Relaxed surfaces of MoIn30YSe40S8 (P1)

Miller indices refer to the conventional cell with roughly a = 10.3 Å, b = 15.7 Å, c = 15.8 Å, alpha = 90.0°, beta = 103.5°, gamma = 55.2°. A slab's termination, or an adsorbate's site, needn't be the most stable one. Unless it was free, the lattice is the bulk crystal's, which may come from another functional.

A (001) slab (30 In, 1 Mo, 8 S, 40 Se and 1 Y atoms, net moment 3 μB), relaxed in r2SCAN+rVV10 with the first 36 atoms held:
80
Lattice="10.3014 0 0 -1.3969 12.8582 0 0 0 30.2706" pbc="T T F"
In 6.07 2.935 12.247
In 8.271 6.177 12.244
In 0.205 9.388 12.24
In 2.415 12.593 12.233
Se 8.396 1.323 12.32
Se 0.326 4.561 12.385
Se 2.529 7.784 12.417
Se 4.747 10.964 12.368
In 4.574 6.339 13.345
In 2.317 3.089 13.402
In 6.813 9.621 13.394
In -1.24 12.749 13.422
Se 4.424 1.639 13.995
Se 6.712 4.871 13.962
Se 8.913 8.168 13.996
Se 0.847 11.316 14.022
Se 0.363 2.029 15.088
Se 7.155 11.799 15.103
Se 3.282 4.861 15.263
Se 5.523 8.083 15.251
Se 9.57 5.295 16.237
Se 1.514 8.469 16.184
Se 3.734 11.66 16.22
Se 7.358 2.049 16.297
In 3.567 7.066 16.917
Mo 9.436 0.61 16.982
In 1.344 3.847 16.954
In 5.805 10.231 16.974
Se -0.184 12.02 17.77
Se 3.387 2.35 17.864
Se 5.625 5.635 17.929
Se 7.923 8.827 17.899
In 2.079 10.469 17.926
In 5.739 0.812 17.966
In 7.919 4.002 17.987
In -0.082 7.196 17.97
Se 2.879 0.534 7.277
Se -0.992 9.866 7.336
In -0.57 12.209 8.078
Se 9.076 0.843 8.666
Se 3.458 7.118 8.704
Se 5.565 10.326 8.737
Se 1.233 3.963 8.752
In 2.934 2.035 9.322
In 7.917 9.336 9.408
In 5.35 5.856 9.885
Se 7.424 4.36 10.171
Se 5.272 1.225 10.307
Se -0.658 7.463 10.316
Se 1.569 10.789 10.33
In 9.907 2.661 10.493
In 1.771 5.922 10.529
In 3.789 9.267 10.463
In 6.203 12.318 10.469
S 1.667 1.296 11.477
S 3.892 4.506 11.497
S 6.12 7.663 11.478
S 8.267 10.853 11.473
S 6.652 12.208 18.619
S -0.19 2.331 18.657
S 2.064 5.633 18.796
S 4.366 8.949 18.815
In 2.041 0.93 19.735
In 4.2 4.195 19.773
In 6.428 7.497 19.778
In 8.954 10.493 19.782
Se 8.765 5.682 19.94
Se 0.836 8.961 19.874
Se 3.083 12.308 19.927
Se 6.492 2.635 20.099
Y 8.71 1.051 20.401
In 0.812 4.964 20.95
In 4.586 10.359 20.953
Se 2.444 2.98 21.483
Se 7.025 9.541 21.492
Se -0.889 12.518 21.535
Se 4.96 6.092 21.589
In 2.915 7.52 22.278
Se 0.823 6.389 23.04
Se 3.257 9.872 23.047

A (011) slab (30 In, 1 Mo, 8 S, 40 Se and 1 Y atoms, net moment 3 μB), relaxed in r2SCAN+rVV10 with the first 35 atoms held:
80
Lattice="10.3014 0 0 2.2651 18.3274 0 0 0 24.8406" pbc="T T F"
Se 7.14 1.719 10.343
In 1.696 8.407 10.351
Se 3.113 10.803 10.415
S 3.693 1.053 11.057
Mo 5.062 3.186 11.096
In 8.244 7.54 11.129
S 9.832 9.992 11.115
In 11.329 12.283 11.148
In 4.168 16.662 11.078
Se 6.29 5.55 11.203
Se 2.278 14.791 11.236
Se 0.049 0.132 11.721
In 1.365 2.486 11.817
Se 6.254 9.21 11.773
In 7.667 11.529 11.847
Se 2.983 4.562 11.9
Se 9.217 13.698 11.937
Se 8.816 17.208 12.786
In 7.943 1.113 12.926
Se 2.338 8.081 12.917
Se 9.314 3.436 13.031
In 3.897 10.236 13.029
Se 5.31 12.544 13.063
S 5.713 2.715 13.499
Se 9.209 7 13.641
Y 4.292 0.311 13.686
S 1.738 11.8 13.747
Se 5.116 16.216 13.658
In 7.271 5.031 13.756
In 10.501 9.417 13.782
In 3.284 14.166 13.769
Se 2.097 1.881 14.457
In 3.544 4.265 14.465
Se 8.456 10.998 14.455
In 9.876 13.381 14.507
Se 7.897 5.037 6.974
Se 3.906 14.178 7.025
Se 7.052 18.075 7.481
Se 11.046 8.905 7.574
In 9.521 6.767 7.893
In 5.516 15.964 7.889
Se 10.394 16.858 8.439
In 5.943 5.767 8.506
Se 4.015 7.653 8.534
In 1.934 14.866 8.533
In 2.964 1.299 8.583
In 9.196 10.46 8.587
Se 10.486 12.853 8.644
Se 4.233 3.726 8.724
S 7.641 8.276 8.721
S 3.652 17.481 8.693
Se 0.726 2.706 8.956
Se 6.953 11.813 9.044
In 9.471 0.62 9.272
In 5.447 9.664 9.297
In 8.256 17.543 10.137
Se 10.429 6.212 10.296
Se 6.451 15.479 10.299
Se 5.133 6.459 14.528
Se 11.449 15.575 14.564
In 10.155 2.996 15.499
In 6.113 12.138 15.549
Se 8.621 0.86 15.745
Se 4.611 9.979 15.822
S 7.897 4.339 16.149
In 6.367 2.174 16.205
S 3.92 13.477 16.177
Se 7.533 18.031 16.233
Se 1.211 5.043 16.328
Se 11.374 8.939 16.256
In 2.358 11.328 16.293
Se 7.536 14.172 16.296
In 5.668 16.101 16.336
In 9.611 6.892 16.358
In 6.027 5.884 16.919
In 2.065 15.036 16.962
Se 4.485 3.732 17.172
Se 10.812 12.913 17.287
Se 7.641 7.62 17.856
Se 3.7 16.775 17.865

A (010) slab (30 In, 1 Mo, 8 S, 40 Se and 1 Y atoms, net moment 3 μB), relaxed in r2SCAN+rVV10 with the first 48 atoms held:
80
Lattice="10.3014 0 0 3.662 15.3571 0 0 0 31.2166" pbc="T T F"
In 3.897 0.529 12.415
In 2.043 7.023 12.384
In 5.709 8.232 12.421
In 3.862 14.774 12.393
In 7.667 2.28 12.457
In 1.028 3.308 12.474
In 9.507 10.07 12.474
In 2.854 11.13 12.52
Se 4.81 12.605 13.798
Se 10.349 7.944 13.941
Se 8.456 0.093 13.972
S 1.738 1.162 14.016
Se 5.31 2.172 14.037
Se 9.217 3.784 14.022
Se 6.346 6.21 14.05
S 3.613 8.869 14.042
Se 11.103 11.621 14.024
Se 7.21 9.871 14.094
Se 8.201 13.829 14.089
Se 2.278 5.058 14.273
In 4.168 6.518 15.453
In 6.132 0.002 15.583
In 8.036 7.759 15.573
In 5.093 10.551 15.632
In 6.101 14.182 15.621
In 9.876 1.777 15.659
In 3.284 2.854 15.669
In 11.669 9.573 15.709
Se 5.116 4.41 17.007
Se 8.816 5.73 17.064
Se 4.034 14.973 17.116
S 3.976 0.637 17.197
Se 1.201 3.294 17.224
Se 2.314 7.371 17.161
Se 3.022 11.059 17.165
Se 10.436 13.283 17.19
Se 7.546 1.625 17.264
S 5.958 8.496 17.319
Se 9.405 9.47 17.265
Se 6.442 12.136 17.487
Y 6.557 6.14 18.703
In 10.208 7.245 18.71
In 8.349 13.638 18.702
In 12.004 14.836 18.745
In 1.818 1.271 18.832
Mo 7.327 10.008 18.823
In 5.461 2.396 18.857
In 3.63 9.004 18.859
Se 10.148 0.665 7.66
Se 12.017 8.294 7.689
In 1.562 1.113 9.511
In 8.449 0.144 9.552
In 10.312 7.899 9.593
In 3.398 8.761 9.556
Se 8.172 9.149 10.447
Se 6.295 1.338 10.464
Se 12.838 13.245 10.639
Se 3.061 2.814 10.834
Se 6.122 14.379 10.827
Se 10.648 5.651 10.875
Se 4.247 6.625 10.879
Se 4.922 10.435 10.864
S 9.9 1.655 11.131
S 11.799 9.354 11.186
S 6.075 0.115 20.048
S 7.983 7.94 20.036
Se 7.166 3.861 20.344
Se 5.2 10.535 20.339
Se 3.304 2.862 20.392
Se 6.295 14.425 20.356
Se 4.431 6.802 20.508
Se 8.562 11.569 20.516
Se 11.577 8.206 20.713
Se 9.708 0.409 20.751
In 7.544 1.606 21.617
In 9.435 9.382 21.634
In 4.157 0.72 21.685
In 5.989 8.458 21.718
Se 5.863 1.211 23.531
Se 7.756 8.857 23.533
